Relaxed surfaces of In2ThSe3 (P21/m)

Miller indices refer to the conventional cell with roughly a = 8.0 Å, b = 4.3 Å, c = 10.7 Å, beta = 93.5°. A slab's termination, or an adsorbate's site, needn't be the most stable one. Unless it was free, the lattice is the bulk crystal's, which may come from another functional.

A (001) slab (4 In, 6 Se and 2 Th atoms), relaxed in r2SCAN+rVV10:
12
Lattice="4.2654 0 0 0 8.2496 0 0 0 26.2738" pbc="T T F"
In 3.199 2.404 7.953
Se 1.066 1.24 9.713
Se 3.199 4.784 9.732
Th 1.066 3.629 11.269
In 3.199 7.969 11.266
Se 3.199 2.45 12.974
Se 1.066 5.799 13.3
In 1.066 0.281 15.008
Th 3.199 4.62 15.005
Se 1.066 3.466 16.542
Se 3.199 7.01 16.561
In 1.066 5.846 18.321

A (100) slab (8 In, 12 Se and 4 Th atoms), relaxed in r2SCAN+rVV10:
24
Lattice="4.2654 0 0 0 10.8617 0 0 0 32.7662" pbc="T T F"
In 3.199 1.85 7.932
Se 1.066 3.518 9.108
In 3.199 5.549 10.106
Se 3.199 0.416 10.557
Th 1.066 2.186 11.606
Se 1.066 7.63 11.89
Se 3.199 3.86 12.607
Th 3.199 9.329 12.804
Se 1.066 0.247 13.848
In 1.066 6.009 14.438
Se 3.199 8.051 15.338
In 3.199 2.337 16.139
In 1.066 9.698 16.628
Se 1.066 3.983 17.429
In 3.199 6.025 18.329
Se 3.199 0.925 18.918
Th 1.066 2.705 19.962
Se 1.066 8.174 20.159
Se 3.199 4.405 20.876
Th 3.199 9.848 21.16
Se 1.066 0.757 22.21
In 1.066 6.486 22.66
Se 3.199 8.516 23.659
In 1.066 10.184 24.835

A (20-1) slab (12 In, 18 Se and 6 Th atoms), relaxed in r2SCAN+rVV10:
36
Lattice="4.2654 0 0 0 22.6821 0 0 0 30.701" pbc="T T F"
In 3.199 1.625 7.834
Se 1.066 2.776 9.525
Se 1.066 18.292 9.77
Se 3.199 22.054 9.816
In 3.199 4.358 11.144
Th 3.199 19.453 11.25
Th 1.066 0.655 11.401
In 1.066 15.877 11.422
In 3.199 12.115 12.072
Se 3.199 1.911 12.892
Se 1.066 20.757 12.905
Se 3.199 17.24 13.068
Se 1.066 5.769 13.55
Se 3.199 9.694 13.909
Se 1.066 13.08 13.867
In 1.066 18.332 14.937
Th 3.199 6.962 15.073
In 1.066 3.233 15.225
In 3.199 14.571 15.476
Th 1.066 10.843 15.628
In 3.199 22.155 15.764
Se 3.199 4.724 16.834
Se 1.066 8.11 16.792
Se 3.199 12.036 17.151
Se 1.066 0.565 17.633
Se 1.066 15.894 17.809
Se 3.199 19.729 17.796
In 1.066 5.69 18.629
In 3.199 1.927 19.279
Th 3.199 17.15 19.3
Th 1.066 21.034 19.451
In 1.066 13.446 19.557
Se 1.066 18.432 20.885
Se 3.199 22.194 20.931
Se 3.199 15.028 21.176
In 1.066 16.18 22.867

A (10-1) slab (8 In, 12 Se and 4 Th atoms), relaxed in r2SCAN+rVV10:
24
Lattice="4.2654 0 0 0 13.164 0 0 0 27.4578" pbc="T T F"
Se 1.066 8.417 7.837
In 3.199 1.674 8.003
In 1.066 5.603 8.652
Se 3.199 11.988 9.092
Th 3.199 9.047 9.605
Se 1.066 2.126 10
Se 3.199 6.376 10.648
Th 1.066 12.641 11.024
Se 1.066 9.736 11.594
In 3.199 3.083 12.002
In 1.066 6.812 12.786
Se 3.199 0.107 12.869
Se 1.066 3.686 14.589
In 3.199 10.144 14.672
In 1.066 0.71 15.456
Se 3.199 7.22 15.864
Th 3.199 4.315 16.434
Se 1.066 10.581 16.81
Se 3.199 1.666 17.458
Th 1.066 7.91 17.853
Se 1.066 4.968 18.365
In 3.199 11.353 18.805
In 1.066 2.119 19.454
Se 3.199 8.539 19.621

A (101) slab (8 In, 12 Se and 4 Th atoms), relaxed in r2SCAN+rVV10:
24
Lattice="4.2654 0 0 0 14.0986 0 0 0 31.4702" pbc="T T F"
In 3.199 0.11 8.063
Se 1.066 12.092 8.309
In 3.199 10.005 8.408
Se 3.199 0.293 10.975
Th 1.066 12.467 11.155
Se 3.199 10.414 11.342
In 3.199 5.523 13.893
Se 1.066 12.28 14.072
In 3.199 1.244 14.335
Se 1.066 3.351 14.345
Th 3.199 10.224 14.348
Se 1.066 8.333 14.605
Se 3.199 5.765 16.865
Th 1.066 3.874 17.122
Se 3.199 10.748 17.126
In 1.066 12.855 17.135
Se 3.199 1.819 17.398
In 1.066 8.575 17.577
Se 1.066 3.685 20.128
Th 3.199 1.632 20.315
Se 1.066 13.806 20.495
In 1.066 4.094 23.062
Se 3.199 2.007 23.161
In 1.066 13.989 23.407
